Relaxed structures: I-42d CuBSe2(101) on Fm-3m SrO(100)

4 cells of CuBSe2(101) on 9 of SrO(100), with [10-1] along [011]; the film is strained by +3.6% and −0.6% in the plane and −1.4% along its normal. The learned potential PET-MAD placed the film on the substrate, for up to three pairs of terminations. DFT then relaxed up to 6 Å on each side of the interface, with the rest of the substrate held and the rest of the film rigid, and the same atoms of each slab alone.

The interface (32 B, 32 Cu, 63 O, 64 Se and 63 Sr atoms), relaxed in r2SCAN+rVV10:
254
Lattice="10.9224 0 0 0 10.9224 0 0 0 48" pbc="T T F"
Sr 0 0 6.542
Sr 3.64 0 6.542
Sr 7.281 0 6.542
Sr 0 3.641 6.542
Sr 3.64 3.641 6.542
Sr 7.281 3.641 6.542
Sr 0 7.282 6.542
Sr 3.64 7.282 6.542
Sr 7.281 7.282 6.542
O 1.819 1.816 6.613
O 5.46 1.816 6.613
O 9.101 1.816 6.613
O 1.819 5.457 6.613
O 5.46 5.457 6.613
O 9.101 5.457 6.613
O 1.819 9.098 6.613
O 5.46 9.098 6.613
O 9.101 9.098 6.613
O 3.639 0.001 9.094
O 7.28 0.001 9.094
O 10.921 0.001 9.094
Sr 1.821 1.822 9.092
Sr 5.462 1.822 9.092
Sr 9.102 1.822 9.092
O 3.639 3.642 9.094
O 7.28 3.642 9.094
O 10.921 3.642 9.094
Sr 1.821 5.463 9.092
Sr 5.462 5.463 9.092
Sr 9.102 5.463 9.092
O 3.639 7.283 9.094
O 7.28 7.283 9.094
O 10.921 7.283 9.094
Sr 1.821 9.104 9.092
Sr 5.462 9.104 9.092
Sr 9.102 9.104 9.092
Sr 0 0 11.674
Sr 3.641 0 11.674
Sr 7.282 0 11.674
O 1.82 1.82 11.674
O 5.461 1.82 11.674
O 9.102 1.82 11.674
Sr 0 3.641 11.674
Sr 3.641 3.641 11.674
Sr 7.282 3.641 11.674
O 1.82 5.461 11.674
O 5.461 5.461 11.674
O 9.102 5.461 11.674
Sr 0 7.282 11.674
Sr 3.641 7.282 11.674
Sr 7.282 7.282 11.674
O 1.82 9.102 11.674
O 5.461 9.102 11.674
O 9.102 9.102 11.674
O 0 0 14.248
O 3.641 0 14.248
O 7.282 0 14.248
Sr 1.82 1.82 14.248
Sr 5.461 1.82 14.248
Sr 9.102 1.82 14.248
O 0 3.641 14.248
O 3.641 3.641 14.248
O 7.282 3.641 14.248
Sr 1.82 5.461 14.248
Sr 5.461 5.461 14.248
Sr 9.102 5.461 14.248
O 0 7.282 14.248
O 3.641 7.282 14.248
O 7.282 7.282 14.248
Sr 1.82 9.102 14.248
Sr 5.461 9.102 14.248
Sr 9.102 9.102 14.248
Sr 0 0 16.823
Sr 3.641 0 16.823
Sr 7.282 0 16.823
O 1.82 1.82 16.823
O 5.461 1.82 16.823
O 9.102 1.82 16.823
Sr 0 3.641 16.823
Sr 3.641 3.641 16.823
Sr 7.282 3.641 16.823
O 1.82 5.461 16.823
O 5.461 5.461 16.823
O 9.102 5.461 16.823
Sr 0 7.282 16.823
Sr 3.641 7.282 16.823
Sr 7.282 7.282 16.823
O 1.82 9.102 16.823
O 5.461 9.102 16.823
O 9.102 9.102 16.823
O 3.673 0.013 19.41
O 7.266 0 19.434
Sr 1.836 1.816 19.373
Sr 5.443 1.822 19.42
Sr 9.109 1.826 19.383
O 3.659 3.618 19.399
O 7.273 3.637 19.436
O 10.907 3.65 19.415
Sr 1.819 5.433 19.37
Sr 9.102 5.44 19.426
Sr 5.45 5.456 19.365
O 3.608 7.278 19.377
O 7.333 7.271 19.449
O 10.879 7.279 19.392
Sr 1.835 9.12 19.362
Sr 5.449 9.095 19.386
Sr 9.088 9.103 19.401
O 10.898 10.896 19.406
O 5.412 5.497 21.736
O 1.881 1.797 21.761
O 9.04 1.821 21.78
O 1.799 5.434 21.814
O 5.454 9.037 21.782
O 1.81 9.119 21.789
Sr 0.103 7.283 21.874
Sr 3.6 7.265 21.931
Sr 7.273 0.048 21.969
Sr 0.07 0.055 21.958
Sr 0.071 3.524 22.048
Sr 7.304 3.636 22.006
Sr 3.582 3.705 21.995
Sr 7.13 7.236 22.014
Sr 3.596 10.859 22.047
O 9.091 5.423 22.122
O 9.085 9.1 22.057
O 5.431 1.805 22.163
Cu 9.111 9.17 23.877
Cu 9.428 5.427 24.006
Cu 5.244 2.057 24.084
Se 5.829 9.954 24.626
Se 0.209 1.503 24.698
Se 5.71 4.358 24.662
Se 0.218 6.934 24.803
Cu 4.921 7.964 24.882
Cu 7.214 2.798 25.643
Cu 7.317 8.242 25.586
Cu 1.805 0.12 25.727
Cu 1.772 5.455 25.68
Se 3.909 1.187 26.003
Se 9.279 3.937 26.01
Se 9.363 9.327 26.145
Se 3.808 6.517 26.152
B 10.783 2.438 26.392
B 5.393 5.13 26.489
B 10.834 7.875 26.535
B 5.395 10.706 26.482
Se 1.635 9.05 26.944
Se 7.099 0.902 26.986
Se 1.607 3.563 26.96
Se 7.084 6.337 26.961
B 3.325 2.54 27.537
B 8.781 5.276 27.553
B 3.302 8.018 27.6
B 8.773 10.782 27.589
Se 10.301 1.187 27.994
Se 4.859 3.866 28.02
Se 4.866 9.359 27.982
Se 10.322 6.593 28.053
Cu 1.252 5.207 28.648
Cu 1.228 10.701 28.625
Cu 6.708 2.514 28.681
Cu 6.699 7.966 28.658
Se 2.851 1.439 29.264
Se 8.309 4.183 29.276
Se 2.845 6.911 29.297
Se 8.306 9.646 29.281
Cu 9.967 2.561 29.878
Cu 4.505 5.291 29.878
Cu 9.967 8.022 29.878
Cu 4.505 10.752 29.878
Se 6.324 1.187 30.631
Se 0.863 3.918 30.631
Se 6.324 6.648 30.631
Se 0.863 9.379 30.631
B 2.42 2.554 31.009
B 7.881 5.285 31.009
B 2.42 8.015 31.009
B 7.881 10.746 31.009
Se 9.57 0.916 31.569
Se 4.109 3.646 31.569
Se 9.57 6.377 31.569
Se 4.109 9.107 31.569
B 5.793 2.554 32.136
B 0.332 5.284 32.136
B 5.793 8.015 32.136
B 0.332 10.746 32.136
Se 1.891 1.188 32.51
Se 7.352 3.919 32.51
Se 1.891 6.65 32.51
Se 7.352 9.38 32.51
Cu 9.171 2.557 33.262
Cu 3.71 5.288 33.262
Cu 9.171 8.018 33.262
Cu 3.71 10.749 33.262
Se 5.363 1.455 33.852
Se 10.825 4.186 33.852
Se 5.363 6.917 33.852
Se 10.825 9.647 33.852
Cu 1.559 2.561 34.44
Cu 7.02 5.291 34.44
Cu 1.559 8.022 34.44
Cu 7.02 10.752 34.44
Se 8.838 1.187 35.193
Se 3.377 3.918 35.193
Se 8.838 6.648 35.193
Se 3.377 9.379 35.193
B 4.934 2.554 35.57
B 10.395 5.285 35.57
B 4.934 8.015 35.57
B 10.395 10.746 35.57
Se 1.162 0.916 36.13
Se 6.624 3.646 36.13
Se 1.162 6.377 36.13
Se 6.624 9.107 36.13
B 8.317 2.552 36.681
B 2.856 5.283 36.681
B 8.317 8.013 36.681
B 2.856 10.744 36.681
Se 4.399 1.183 37.074
Se 9.86 3.913 37.074
Se 4.399 6.644 37.074
Se 9.86 9.374 37.074
Cu 0.74 2.539 37.881
Cu 6.202 5.27 37.881
Cu 0.74 8 37.881
Cu 6.202 10.731 37.881
Se 7.892 1.458 38.377
Se 2.431 4.189 38.377
Se 7.892 6.919 38.377
Se 2.431 9.65 38.377
Cu 3.988 2.506 39.025
Cu 9.449 5.236 39.025
Cu 3.988 7.967 39.025
Cu 9.449 10.698 39.025
Se 0.383 1.087 39.755
Se 5.844 3.817 39.755
Se 0.383 6.548 39.755
Se 5.844 9.278 39.755
B 7.563 2.524 40.119
B 2.102 5.254 40.119
B 7.563 7.985 40.119
B 2.102 10.716 40.119
B 5.522 0.099 40.616
B 0.061 2.83 40.616
B 5.522 5.56 40.616
B 0.061 8.291 40.616
Se 3.703 0.903 40.816
Se 9.164 3.634 40.816
Se 3.703 6.365 40.816
Se 9.164 9.095 40.816
Se 6.979 1.125 41.496
Se 1.518 3.856 41.496
Se 6.979 6.586 41.496
Se 1.518 9.317 41.496

The strained slab of I-42d CuBSe2(101) alone (32 B, 32 Cu and 64 Se atoms), relaxed in r2SCAN+rVV10:
128
Lattice="10.9224 0 0 0 10.9224 0 0 0 30.24" pbc="T T F"
Se 0.383 1.769 6.641
Se 5.845 4.5 6.641
Se 0.383 7.231 6.641
Se 5.845 9.961 6.641
Cu 4.746 2.6 6.911
Cu 10.207 5.331 6.911
Cu 4.746 8.061 6.911
Cu 10.207 10.792 6.911
Cu 1.675 0.063 7.737
Cu 7.136 2.794 7.737
Cu 1.675 5.524 7.737
Cu 7.136 8.255 7.737
Se 3.773 1.076 8.221
Se 9.235 3.807 8.221
Se 3.773 6.538 8.221
Se 9.235 9.268 8.221
B 10.842 2.443 8.518
B 5.381 5.174 8.518
B 10.842 7.904 8.518
B 5.381 10.635 8.518
Se 7.058 0.871 9.082
Se 1.597 3.602 9.082
Se 7.058 6.333 9.082
Se 1.597 9.063 9.082
B 3.287 2.535 9.687
B 8.749 5.266 9.687
B 3.287 7.996 9.687
B 8.749 10.727 9.687
Se 10.306 1.144 10.073
Se 4.845 3.875 10.073
Se 10.306 6.605 10.073
Se 4.845 9.336 10.073
Cu 6.674 2.503 10.775
Cu 1.213 5.234 10.775
Cu 6.674 7.964 10.775
Cu 1.213 10.695 10.775
Se 2.83 1.436 11.396
Se 8.291 4.166 11.396
Se 2.83 6.897 11.396
Se 8.291 9.627 11.396
Cu 9.948 2.537 11.979
Cu 4.486 5.267 11.979
Cu 9.948 7.998 11.979
Cu 4.486 10.729 11.979
Se 6.305 1.163 12.732
Se 0.844 3.894 12.732
Se 6.305 6.624 12.732
Se 0.844 9.355 12.732
B 2.401 2.53 13.109
B 7.862 5.261 13.109
B 2.401 7.992 13.109
B 7.862 10.722 13.109
Se 9.551 0.892 13.669
Se 4.09 3.622 13.669
Se 9.551 6.353 13.669
Se 4.09 9.084 13.669
B 5.774 2.53 14.237
B 0.313 5.261 14.237
B 5.774 7.991 14.237
B 0.313 10.722 14.237
Se 1.872 1.165 14.61
Se 7.333 3.895 14.61
Se 1.872 6.626 14.61
Se 7.333 9.356 14.61
Cu 9.152 2.533 15.363
Cu 3.691 5.264 15.363
Cu 9.152 7.994 15.363
Cu 3.691 10.725 15.363
Se 5.344 1.431 15.952
Se 10.806 4.162 15.952
Se 5.344 6.893 15.952
Se 10.806 9.623 15.952
Cu 1.54 2.537 16.54
Cu 7.001 5.267 16.54
Cu 1.54 7.998 16.54
Cu 7.001 10.729 16.54
Se 8.819 1.163 17.293
Se 3.358 3.894 17.293
Se 8.819 6.624 17.293
Se 3.358 9.355 17.293
B 4.915 2.53 17.671
B 10.376 5.261 17.671
B 4.915 7.992 17.671
B 10.376 10.722 17.671
Se 1.143 0.892 18.231
Se 6.605 3.622 18.231
Se 1.143 6.353 18.231
Se 6.605 9.084 18.231
B 8.298 2.528 18.781
B 2.837 5.259 18.781
B 8.298 7.989 18.781
B 2.837 10.72 18.781
Se 4.38 1.159 19.174
Se 9.841 3.889 19.174
Se 4.38 6.62 19.174
Se 9.841 9.351 19.174
Cu 0.721 2.515 19.982
Cu 6.183 5.246 19.982
Cu 0.721 7.976 19.982
Cu 6.183 10.707 19.982
Se 7.873 1.435 20.478
Se 2.412 4.165 20.478
Se 7.873 6.896 20.478
Se 2.412 9.626 20.478
Cu 3.969 2.482 21.125
Cu 9.43 5.213 21.125
Cu 3.969 7.943 21.125
Cu 9.43 10.674 21.125
Se 0.364 1.063 21.856
Se 5.825 3.793 21.856
Se 0.364 6.524 21.856
Se 5.825 9.255 21.856
B 7.544 2.5 22.219
B 2.083 5.231 22.219
B 7.544 7.961 22.219
B 2.083 10.692 22.219
B 5.503 0.075 22.717
B 0.042 2.806 22.717
B 5.503 5.536 22.717
B 0.042 8.267 22.717
Se 3.684 0.88 22.916
Se 9.145 3.61 22.916
Se 3.684 6.341 22.916
Se 9.145 9.071 22.916
Se 6.96 1.101 23.597
Se 1.499 3.832 23.597
Se 6.96 6.562 23.597
Se 1.499 9.293 23.597

The interface (32 B, 32 Cu, 63 O, 64 Se and 63 Sr atoms), relaxed in r2SCAN+rVV10:
254
Lattice="10.9224 0 0 0 10.9224 0 0 0 50.4" pbc="T T F"
Sr 0 0 7.563
Sr 3.64 0 7.563
Sr 7.281 0 7.563
O 1.819 1.816 7.634
O 5.46 1.816 7.634
O 9.101 1.816 7.634
Sr 0 3.641 7.563
Sr 3.64 3.641 7.563
Sr 7.281 3.641 7.563
O 1.819 5.457 7.634
O 5.46 5.457 7.634
O 9.101 5.457 7.634
Sr 0 7.282 7.563
Sr 3.64 7.282 7.563
Sr 7.281 7.282 7.563
O 1.819 9.098 7.634
O 5.46 9.098 7.634
O 9.101 9.098 7.634
O 3.639 0.001 10.114
O 7.28 0.001 10.114
O 10.921 0.001 10.114
Sr 1.821 1.822 10.113
Sr 5.462 1.822 10.113
Sr 9.102 1.822 10.113
O 3.639 3.642 10.114
O 7.28 3.642 10.114
O 10.921 3.642 10.114
Sr 1.821 5.463 10.113
Sr 5.462 5.463 10.113
Sr 9.102 5.463 10.113
O 3.639 7.283 10.114
O 7.28 7.283 10.114
O 10.921 7.283 10.114
Sr 1.821 9.104 10.113
Sr 5.462 9.104 10.113
Sr 9.102 9.104 10.113
Sr 0 0 12.694
Sr 3.641 0 12.694
Sr 7.282 0 12.694
O 1.82 1.82 12.694
O 5.461 1.82 12.694
O 9.102 1.82 12.694
Sr 0 3.641 12.694
Sr 3.641 3.641 12.694
Sr 7.282 3.641 12.694
O 1.82 5.461 12.694
O 5.461 5.461 12.694
O 9.102 5.461 12.694
Sr 0 7.282 12.694
Sr 3.641 7.282 12.694
Sr 7.282 7.282 12.694
O 1.82 9.102 12.694
O 5.461 9.102 12.694
O 9.102 9.102 12.694
O 0 0 15.269
O 3.641 0 15.269
O 7.282 0 15.269
Sr 1.82 1.82 15.269
Sr 5.461 1.82 15.269
Sr 9.102 1.82 15.269
O 0 3.641 15.269
O 3.641 3.641 15.269
O 7.282 3.641 15.269
Sr 1.82 5.461 15.269
Sr 5.461 5.461 15.269
Sr 9.102 5.461 15.269
O 0 7.282 15.269
O 3.641 7.282 15.269
O 7.282 7.282 15.269
Sr 1.82 9.102 15.269
Sr 5.461 9.102 15.269
Sr 9.102 9.102 15.269
Sr 0 0 17.843
Sr 3.641 0 17.843
Sr 7.282 0 17.843
O 1.82 1.82 17.843
O 5.461 1.82 17.843
O 9.102 1.82 17.843
Sr 0 3.641 17.843
Sr 3.641 3.641 17.843
Sr 7.282 3.641 17.843
O 1.82 5.461 17.843
O 5.461 5.461 17.843
O 9.102 5.461 17.843
Sr 0 7.282 17.843
Sr 3.641 7.282 17.843
Sr 7.282 7.282 17.843
O 1.82 9.102 17.843
O 5.461 9.102 17.843
O 9.102 9.102 17.843
O 3.638 -0.001 20.421
O 7.284 0.002 20.44
Sr 1.813 1.823 20.42
Sr 5.463 1.825 20.405
Sr 9.107 1.819 20.428
O 3.637 3.638 20.447
O 7.288 3.64 20.443
O 10.92 3.64 20.448
Sr 1.821 5.454 20.411
Sr 5.464 5.456 20.418
Sr 9.099 5.462 20.421
O 0.003 7.279 20.441
O 3.647 7.282 20.417
O 7.274 7.279 20.444
Sr 1.813 9.103 20.401
Sr 5.473 9.101 20.405
Sr 9.099 9.1 20.416
O -0.001 0 20.451
O 1.814 1.817 22.91
O 5.475 1.826 22.864
O 9.116 1.808 22.926
O 5.456 5.44 22.907
O 1.815 5.463 22.887
O 9.093 5.483 22.898
Sr 3.65 7.296 22.919
O 1.824 9.098 22.877
O 5.464 9.114 22.896
O 9.094 9.084 22.877
Sr 3.64 10.915 22.918
Sr 7.265 0.011 22.97
Sr 3.643 3.632 22.982
Sr 7.272 3.631 22.97
Sr 0.005 3.652 22.994
Sr 0.016 7.273 22.953
Sr 7.273 7.277 22.995
Sr 0.003 10.915 22.997
Se 9.107 9.216 25.911
Se 3.58 0.971 25.995
Se 9.058 3.687 25.95
Se 3.562 6.395 25.99
Se 6.858 0.746 26.596
Se 1.38 3.479 26.603
Se 6.878 6.221 26.574
Se 1.408 8.938 26.592
B 10.466 2.686 26.944
B 5.046 5.429 26.897
B 10.478 8.204 26.959
B 5.015 10.902 26.972
B 2.972 2.389 27.305
B 8.475 5.125 27.278
B 2.986 7.838 27.314
B 8.455 10.571 27.299
Se 10.199 0.868 27.614
Se 4.743 3.625 27.605
Se 10.206 6.348 27.57
Se 4.744 9.052 27.579
Cu 6.61 2.363 28.362
Cu 1.136 5.093 28.372
Cu 6.608 7.806 28.365
Cu 1.153 10.54 28.368
Se 2.679 1.343 29.042
Se 8.145 4.078 29.021
Se 2.678 6.796 29.049
Se 8.14 9.523 29.03
Cu 9.889 7.87 29.347
Cu 4.436 10.594 29.337
Cu 9.877 2.411 29.368
Cu 4.422 5.138 29.39
Se 6.184 1.073 30.324
Se 0.718 3.803 30.329
Se 6.184 6.532 30.328
Se 0.721 9.262 30.33
B 2.274 2.457 30.719
B 7.741 5.184 30.711
B 2.275 7.916 30.72
B 7.736 10.642 30.712
Se 9.434 0.83 31.258
Se 3.973 3.561 31.258
Se 9.434 6.291 31.258
Se 3.973 9.022 31.258
B 5.657 2.468 31.825
B 0.196 5.199 31.825
B 5.657 7.929 31.825
B 0.196 10.66 31.825
Se 1.754 1.103 32.199
Se 7.216 3.833 32.199
Se 1.754 6.564 32.199
Se 7.216 9.295 32.199
Cu 9.034 2.471 32.951
Cu 3.573 5.202 32.951
Cu 9.034 7.933 32.951
Cu 3.573 10.663 32.951
Se 5.227 1.37 33.541
Se 10.688 4.1 33.541
Se 5.227 6.831 33.541
Se 10.688 9.561 33.541
Cu 1.422 2.475 34.129
Cu 6.883 5.206 34.129
Cu 1.422 7.936 34.129
Cu 6.883 10.667 34.129
Se 8.702 1.101 34.882
Se 3.241 3.832 34.882
Se 8.702 6.563 34.882
Se 3.241 9.293 34.882
B 4.798 2.469 35.26
B 10.259 5.199 35.26
B 4.798 7.93 35.26
B 10.259 10.661 35.26
Se 1.026 0.83 35.819
Se 6.487 3.561 35.819
Se 1.026 6.291 35.819
Se 6.487 9.022 35.819
B 8.171 2.468 36.387
B 2.71 5.199 36.387
B 8.171 7.929 36.387
B 2.71 10.66 36.387
Se 4.269 1.103 36.761
Se 9.73 3.833 36.761
Se 4.269 6.564 36.761
Se 9.73 9.295 36.761
Cu 0.626 2.471 37.513
Cu 6.088 5.202 37.513
Cu 0.626 7.933 37.513
Cu 6.088 10.663 37.513
Se 7.737 1.372 38.096
Se 2.276 4.103 38.096
Se 7.737 6.833 38.096
Se 2.276 9.564 38.096
Cu 3.906 2.456 38.696
Cu 9.367 5.187 38.696
Cu 3.906 7.917 38.696
Cu 9.367 10.648 38.696
Se 0.272 1.083 39.423
Se 5.733 3.814 39.423
Se 0.272 6.545 39.423
Se 5.733 9.275 39.423
B 7.292 2.469 39.809
B 1.831 5.199 39.809
B 7.292 7.93 39.809
B 1.831 10.661 39.809
Se 3.525 0.821 40.385
Se 8.986 3.551 40.385
Se 3.525 6.282 40.385
Se 8.986 9.012 40.385
B 10.653 2.397 40.972
B 5.192 5.128 40.972
B 10.653 7.858 40.972
B 5.192 10.589 40.972
Se 6.815 1.018 41.275
Se 1.354 3.749 41.275
Se 6.815 6.479 41.275
Se 1.354 9.21 41.275
Cu 8.907 0.007 41.749
Cu 3.446 2.738 41.749
Cu 8.907 5.468 41.749
Cu 3.446 8.199 41.749
Cu 5.826 2.55 42.559
Cu 0.365 5.281 42.559
Cu 5.826 8.012 42.559
Cu 0.365 10.742 42.559
Se 10.178 1.71 42.845
Se 4.716 4.441 42.845
Se 10.178 7.171 42.845
Se 4.716 9.902 42.845

The strained slab of I-42d CuBSe2(101) alone (32 B, 32 Cu and 64 Se atoms), relaxed in r2SCAN+rVV10:
128
Lattice="10.9224 0 0 0 10.9224 0 0 0 30.24" pbc="T T F"
Se 3.619 1.02 6.664
Se 9.078 3.752 6.662
Se 3.618 6.482 6.662
Se 9.079 9.212 6.661
Se 6.881 0.786 7.329
Se 1.418 3.516 7.329
Se 6.88 6.247 7.329
Se 1.419 8.977 7.329
B 10.507 2.729 7.603
B 5.047 5.459 7.603
B 10.508 8.19 7.603
B 5.048 10.919 7.603
B 3.01 2.408 8.027
B 8.472 5.138 8.027
B 3.01 7.868 8.027
B 8.472 10.599 8.027
Se 10.203 0.943 8.363
Se 4.742 3.673 8.363
Se 10.203 6.404 8.363
Se 4.742 9.134 8.363
Cu 6.598 2.383 9.111
Cu 1.136 5.114 9.111
Cu 6.598 7.844 9.111
Cu 1.136 10.575 9.111
Se 2.691 1.35 9.764
Se 8.153 4.081 9.764
Se 2.691 6.812 9.764
Se 8.153 9.542 9.764
Cu 9.862 2.419 10.183
Cu 4.401 5.149 10.183
Cu 9.862 7.88 10.183
Cu 4.401 10.61 10.183
Se 6.186 1.074 11.066
Se 0.726 3.805 11.066
Se 6.186 6.536 11.066
Se 0.725 9.266 11.066
B 2.275 2.448 11.454
B 7.736 5.179 11.454
B 2.275 7.909 11.454
B 7.736 10.64 11.454
Se 9.43 0.82 12.005
Se 3.969 3.55 12.005
Se 9.43 6.281 12.005
Se 3.969 9.011 12.005
B 5.653 2.458 12.572
B 0.192 5.188 12.572
B 5.653 7.919 12.572
B 0.192 10.649 12.572
Se 1.751 1.092 12.946
Se 7.212 3.823 12.946
Se 1.751 6.553 12.946
Se 7.212 9.284 12.946
Cu 9.031 2.461 13.698
Cu 3.57 5.192 13.698
Cu 9.031 7.922 13.698
Cu 3.57 10.653 13.698
Se 5.223 1.359 14.288
Se 10.684 4.09 14.288
Se 5.223 6.82 14.288
Se 10.684 9.551 14.288
Cu 1.419 2.465 14.876
Cu 6.88 5.195 14.876
Cu 1.419 7.926 14.876
Cu 6.88 10.656 14.876
Se 8.698 1.091 15.629
Se 3.237 3.821 15.629
Se 8.698 6.552 15.629
Se 3.237 9.283 15.629
B 4.794 2.458 16.006
B 10.255 5.189 16.006
B 4.794 7.919 16.006
B 10.255 10.65 16.006
Se 1.022 0.82 16.566
Se 6.484 3.55 16.566
Se 1.022 6.281 16.566
Se 6.484 9.011 16.566
B 8.168 2.458 17.134
B 2.707 5.188 17.134
B 8.168 7.919 17.134
B 2.707 10.649 17.134
Se 4.265 1.092 17.508
Se 9.726 3.823 17.508
Se 4.265 6.553 17.508
Se 9.726 9.284 17.508
Cu 0.623 2.461 18.26
Cu 6.084 5.192 18.26
Cu 0.623 7.922 18.26
Cu 6.084 10.653 18.26
Se 7.734 1.361 18.843
Se 2.273 4.092 18.843
Se 7.734 6.823 18.843
Se 2.273 9.553 18.843
Cu 3.902 2.446 19.443
Cu 9.363 5.176 19.443
Cu 3.902 7.907 19.443
Cu 9.363 10.638 19.443
Se 0.268 1.073 20.17
Se 5.729 3.804 20.17
Se 0.268 6.534 20.17
Se 5.729 9.265 20.17
B 7.289 2.458 20.556
B 1.827 5.189 20.556
B 7.289 7.92 20.556
B 1.827 10.65 20.556
Se 3.521 0.81 21.132
Se 8.983 3.541 21.132
Se 3.521 6.271 21.132
Se 8.983 9.002 21.132
B 10.65 2.387 21.719
B 5.189 5.117 21.719
B 10.65 7.848 21.719
B 5.189 10.579 21.719
Se 6.811 1.008 22.022
Se 1.35 3.738 22.022
Se 6.811 6.469 22.022
Se 1.35 9.199 22.022
Cu 3.442 2.727 22.496
Cu 8.903 5.458 22.496
Cu 3.442 8.188 22.496
Cu 8.903 10.919 22.496
Cu 5.822 2.54 23.306
Cu 0.361 5.271 23.306
Cu 5.822 8.001 23.306
Cu 0.361 10.732 23.306
Se 10.174 1.7 23.592
Se 4.713 4.43 23.592
Se 10.174 7.161 23.592
Se 4.713 9.892 23.592
